Relaxed surfaces of Ba2P (R-3m)

Miller indices refer to the conventional cell with roughly a = 4.7 Å, c = 23.9 Å. A slab's termination, or an adsorbate's site, needn't be the most stable one. Unless it was free, the lattice is the bulk crystal's, which may come from another functional.

A (0001) slab (4 Ba and 2 P atoms, net moment 1.5 μB), relaxed in r2SCAN:
6
Lattice="4.6887 0 0 -2.3444 4.0606 0 0 0 26.9901" pbc="T T F"
Ba 0 0 7.96
P 0 2.707 9.57
Ba 2.344 1.354 11.336
Ba 0 2.707 15.654
P 2.344 1.354 17.42
Ba 0 0 19.03

A (1 0 -1 10) slab (12 Ba and 6 P atoms, net moment 0.4 μB), relaxed in r2SCAN:
18
Lattice="4.6887 0 0 0 15.6279 0 0 0 27.5215" pbc="T T F"
Ba 0 8.455 7.959
P 2.344 6.58 8.845
Ba 0 4.629 9.543
Ba 2.344 12.125 9.874
P 0 10.178 10.622
Ba 2.344 8.136 11.568
Ba 0 0.199 12.004
P 2.344 13.751 12.589
Ba 0 11.681 13.465
Ba 2.344 3.551 14.056
P 0 1.481 14.932
Ba 2.344 15.033 15.518
Ba 0 7.096 15.954
P 2.344 5.054 16.899
Ba 0 3.107 17.647
Ba 2.344 10.603 17.978
P 0 8.652 18.677
Ba 2.344 6.777 19.563

A (1 0 -1 10) slab (12 Ba and 6 P atoms, net moment 3.5 μB), relaxed in r2SCAN:
18
Lattice="4.6887 0 0 0 15.6279 0 0 0 27.5215" pbc="T T F"
Ba 0 8.413 8.027
P 2.344 6.534 8.933
Ba 0 4.568 9.559
Ba 2.344 12.117 9.914
P 0 10.16 10.68
Ba 2.344 8.136 11.623
Ba 0 0.144 11.977
P 2.344 13.714 12.647
Ba 0 11.689 13.52
Ba 2.344 3.543 14.001
P 0 1.518 14.874
Ba 2.344 15.088 15.545
Ba 0 7.096 15.899
P 2.344 5.072 16.842
Ba 0 3.115 17.608
Ba 2.344 10.664 17.963
P 0 8.698 18.589
Ba 2.344 6.819 19.494

A (10-17) slab (8 Ba and 4 P atoms, net moment 0.2 μB), relaxed in r2SCAN:
12
Lattice="4.6887 0 0 -2.3444 12.2799 0 0 0 24.4338" pbc="T T F"
Ba 0 10.903 7.966
P 2.344 8.876 8.466
Ba 0 6.84 8.739
Ba 0 1.907 10.497
P 0 12.072 10.886
Ba 2.344 9.908 11.444
Ba 2.344 5.002 12.99
P 0 2.837 13.547
Ba 2.344 0.723 13.937
Ba 0 8.07 15.694
P 2.344 6.034 15.968
Ba 0 4.006 16.468
